Relaxed structures: P42/mnm TiO2(110) on Pnma BiF3(010)

3 cells of TiO2(110) on 2 of BiF3(010), with [1-10] along [100]; the film is strained by +4.5% and −1.5% in the plane and +0.6% along its normal. The learned potential PET-MAD placed the film on the substrate, for up to three pairs of terminations. DFT then relaxed up to 6 Å on each side of the interface, with the rest of the substrate held and the rest of the film rigid, and the same atoms of each slab alone.

The interface (24 Bi, 72 F, 72 O and 36 Ti atoms), relaxed in r2SCAN+rVV10:
204
Lattice="0 6.7806 0 -8.7388 0 0 0 0 53.76" pbc="T T F"
F -4.871 1.042 6.611
F -0.502 1.042 6.611
F -6.063 4.439 6.613
F -1.693 4.439 6.613
Bi -6.155 2.595 7.897
Bi -1.786 2.595 7.897
F -8.434 3.41 7.949
F -4.064 3.41 7.949
Bi -4.777 5.985 7.892
Bi -0.408 5.985 7.892
F -6.862 0.024 7.954
F -2.493 0.024 7.954
F -4.825 1.081 9.237
F -0.455 1.081 9.237
F -6.1 4.474 9.235
F -1.731 4.474 9.235
F -6.965 2.291 10.205
F -2.596 2.291 10.205
F -8.325 5.68 10.21
F -3.956 5.68 10.21
Bi -8.444 0.844 11.507
Bi -4.075 0.844 11.507
F -4.665 3.293 11.515
F -0.296 3.293 11.515
Bi -6.856 4.236 11.51
Bi -2.487 4.236 11.51
F -6.254 6.684 11.516
F -1.885 6.684 11.516
F -6.981 2.28 12.824
F -2.611 2.28 12.824
F -8.312 5.67 12.824
F -3.943 5.67 12.824
F -4.796 1.111 13.795
F -0.427 1.111 13.795
F -6.127 4.501 13.795
F -1.758 4.501 13.795
F -6.854 0.097 15.096
F -2.485 0.097 15.096
Bi -6.259 2.506 15.096
Bi -1.89 2.506 15.096
F -8.439 3.488 15.096
F -4.069 3.488 15.096
Bi -4.664 5.897 15.096
Bi -0.295 5.897 15.096
F -4.796 1.111 16.397
F -0.427 1.111 16.397
F -6.127 4.501 16.397
F -1.758 4.501 16.397
F -6.981 2.28 17.368
F -2.611 2.28 17.368
F -8.312 5.67 17.368
F -3.943 5.67 17.368
Bi -8.444 0.884 18.669
Bi -4.074 0.884 18.669
F -4.669 3.293 18.669
F -0.3 3.293 18.669
Bi -6.849 4.274 18.669
Bi -2.48 4.274 18.669
F -6.254 6.683 18.669
F -1.885 6.683 18.669
F -6.981 2.28 19.97
F -2.611 2.28 19.97
F -8.312 5.67 19.97
F -3.943 5.67 19.97
F -4.796 1.111 20.942
F -0.427 1.111 20.942
F -6.127 4.501 20.942
F -1.758 4.501 20.942
F -6.839 0.033 22.145
F -2.499 0.201 22.179
Bi -1.968 2.49 22.221
F -4.133 3.387 22.152
Bi -0.279 5.866 22.185
Bi -4.68 5.957 22.19
F -8.44 3.615 22.326
Bi -6.243 2.479 22.35
F -4.859 0.954 23.501
F -6.098 4.501 23.548
F -1.905 4.742 23.481
F -0.437 1.22 23.605
F -2.834 2.474 24.275
F -6.832 2.235 24.625
F -8.102 5.839 24.593
F -4.304 5.356 25.161
F -0.043 3.473 25.54
Bi -2.355 4.249 25.656
F -1.706 6.498 25.726
Bi -8.599 1.16 25.758
Bi -6.582 4.675 25.815
F -6.383 0.048 26.163
F -4.375 2.985 26.328
F -1.842 2.098 26.464
Bi -3.928 0.925 26.768
F -8.271 5.08 27.617
F -5.391 5.076 27.783
F -2.733 5.145 27.774
O -8.408 1.485 28.316
O -5.384 1.463 28.426
O -2.75 1.396 28.534
Ti -6.923 1.335 29.5
Ti -1.091 1.576 29.525
O -1.119 3.6 29.489
O -6.948 3.652 29.54
Ti -8.436 4.807 29.553
O -1.102 6.232 29.634
O -4.04 3.646 29.688
Ti -5.522 4.93 29.717
Ti -2.606 5.132 29.725
O -6.954 6.248 29.654
O -4.061 6.219 29.803
Ti -4.048 1.801 29.895
O -8.432 1.537 30.86
O -5.593 1.556 30.944
O -2.519 1.595 30.974
O -8.423 4.87 31.595
O -5.526 4.898 31.643
O -2.568 4.888 31.641
Ti -8.411 1.458 32.805
O -6.982 0.19 32.885
O -4.044 0.185 32.885
O -1.131 0.234 32.891
Ti -2.575 1.411 32.902
Ti -5.516 1.734 32.909
O -6.99 2.82 32.907
O -4.054 2.827 32.879
O -1.127 2.823 32.92
Ti -1.121 4.67 32.888
Ti -6.994 5.079 32.883
Ti -4.048 5.055 32.935
O -8.422 4.904 34.15
O -5.509 4.904 34.15
O -2.596 4.904 34.15
O -8.422 1.514 34.879
O -5.509 1.514 34.879
O -2.596 1.514 34.879
Ti -6.965 1.514 36.147
Ti -4.052 1.514 36.147
Ti -1.139 1.514 36.147
O -6.965 3.591 36.147
O -4.053 3.591 36.147
O -1.14 3.591 36.147
Ti -8.421 4.904 36.147
Ti -5.508 4.904 36.147
Ti -2.595 4.904 36.147
O -6.965 6.218 36.146
O -4.052 6.218 36.146
O -1.139 6.218 36.146
O -8.422 1.514 37.413
O -5.509 1.514 37.413
O -2.596 1.514 37.413
O -8.422 4.904 38.142
O -5.509 4.904 38.142
O -2.596 4.904 38.142
O -6.965 0.2 39.41
O -4.053 0.2 39.41
O -1.14 0.2 39.41
Ti -8.421 1.514 39.409
Ti -5.508 1.514 39.409
Ti -2.595 1.514 39.409
O -6.965 2.828 39.409
O -4.052 2.828 39.409
O -1.139 2.828 39.409
Ti -6.965 4.904 39.41
Ti -4.052 4.904 39.41
Ti -1.139 4.904 39.41
O -8.422 4.904 40.676
O -5.509 4.904 40.676
O -2.596 4.904 40.676
O -8.422 1.514 41.405
O -5.509 1.514 41.405
O -2.596 1.514 41.405
Ti -6.969 1.755 42.583
Ti -4.056 1.755 42.583
Ti -1.143 1.755 42.583
O -6.966 3.562 42.644
O -4.053 3.562 42.644
O -1.14 3.562 42.644
O -6.965 6.22 42.679
O -4.052 6.22 42.679
O -1.139 6.22 42.679
Ti -8.419 5.044 42.764
Ti -5.506 5.044 42.764
Ti -2.594 5.044 42.764
O -8.421 1.536 43.923
O -5.508 1.536 43.923
O -2.595 1.536 43.923
O -8.421 4.873 44.628
O -5.508 4.873 44.628
O -2.595 4.873 44.628
Ti -8.419 1.501 45.741
Ti -5.506 1.501 45.741
Ti -2.593 1.501 45.741
O -6.966 0.22 46.032
O -4.053 0.22 46.032
O -1.14 0.22 46.032
O -6.965 2.733 46.061
O -4.052 2.733 46.061
O -1.139 2.733 46.061
Ti -6.966 4.913 46.078
Ti -4.053 4.913 46.078
Ti -1.141 4.913 46.078
O -8.421 4.884 47.158
O -5.509 4.884 47.158
O -2.596 4.884 47.158

The strained slab of P42/mnm TiO2(110) alone (72 O and 36 Ti atoms), relaxed in r2SCAN+rVV10:
108
Lattice="0 6.7806 0 -8.7388 0 0 0 0 32" pbc="T T F"
O -8.423 1.494 6.626
O -5.506 1.499 6.625
O -2.591 1.494 6.626
Ti -1.138 1.337 7.707
Ti -6.965 1.561 7.699
Ti -4.046 1.601 7.702
O -6.959 3.62 7.734
O -4.052 3.62 7.734
O -1.139 3.647 7.725
O -6.972 6.133 7.712
O -4.042 6.126 7.709
O -1.137 6.141 7.717
Ti -8.418 4.822 8.027
Ti -2.597 4.848 8.027
Ti -5.51 4.99 8.018
O -8.423 1.491 9.153
O -5.506 1.501 9.154
O -2.592 1.492 9.152
O -8.421 4.904 9.848
O -5.507 4.941 9.845
O -2.595 4.91 9.848
Ti -8.423 1.649 11.017
Ti -5.51 1.652 11.015
Ti -2.597 1.65 11.018
O -6.966 0.172 11.132
O -4.049 0.173 11.133
O -1.138 0.168 11.129
O -6.965 2.828 11.102
O -4.051 2.828 11.102
O -1.139 2.825 11.107
Ti -6.963 5.139 11.186
Ti -4.053 5.141 11.187
Ti -1.138 5.134 11.191
O -8.421 4.905 12.372
O -5.508 4.905 12.372
O -2.595 4.905 12.372
O -8.421 1.515 13.101
O -5.508 1.515 13.101
O -2.595 1.515 13.101
Ti -6.964 1.515 14.368
Ti -4.051 1.515 14.368
Ti -1.138 1.515 14.368
O -6.965 3.591 14.368
O -4.052 3.591 14.368
O -1.139 3.591 14.368
Ti -8.421 4.905 14.368
Ti -5.508 4.905 14.368
Ti -2.595 4.905 14.368
O -6.964 6.219 14.367
O -4.051 6.219 14.367
O -1.138 6.219 14.367
O -8.421 1.515 15.635
O -5.508 1.515 15.635
O -2.595 1.515 15.635
O -8.421 4.905 16.364
O -5.508 4.905 16.364
O -2.595 4.905 16.364
O -6.965 0.201 17.631
O -4.052 0.201 17.631
O -1.139 0.201 17.631
Ti -8.421 1.515 17.631
Ti -5.508 1.515 17.631
Ti -2.595 1.515 17.631
O -6.964 2.828 17.63
O -4.051 2.828 17.63
O -1.138 2.828 17.63
Ti -6.964 4.905 17.631
Ti -4.051 4.905 17.631
Ti -1.138 4.905 17.631
O -8.421 4.905 18.898
O -5.508 4.905 18.898
O -2.595 4.905 18.898
O -8.421 1.515 19.627
O -5.508 1.515 19.627
O -2.595 1.515 19.627
Ti -6.968 1.756 20.804
Ti -4.056 1.756 20.804
Ti -1.143 1.756 20.804
O -6.965 3.563 20.865
O -4.052 3.563 20.865
O -1.139 3.563 20.865
O -6.964 6.22 20.901
O -4.051 6.22 20.901
O -1.139 6.22 20.901
Ti -8.419 5.045 20.985
Ti -5.506 5.045 20.985
Ti -2.593 5.045 20.985
O -8.421 1.537 22.144
O -5.508 1.537 22.144
O -2.595 1.537 22.144
O -8.42 4.874 22.849
O -5.507 4.874 22.849
O -2.594 4.874 22.849
Ti -8.418 1.502 23.962
Ti -5.505 1.502 23.962
Ti -2.592 1.502 23.962
O -6.965 0.221 24.253
O -4.052 0.221 24.253
O -1.139 0.221 24.253
O -6.964 2.734 24.282
O -4.051 2.734 24.282
O -1.138 2.734 24.282
Ti -6.966 4.914 24.299
Ti -4.053 4.914 24.299
Ti -1.14 4.914 24.299
O -8.421 4.885 25.379
O -5.508 4.885 25.379
O -2.595 4.885 25.379
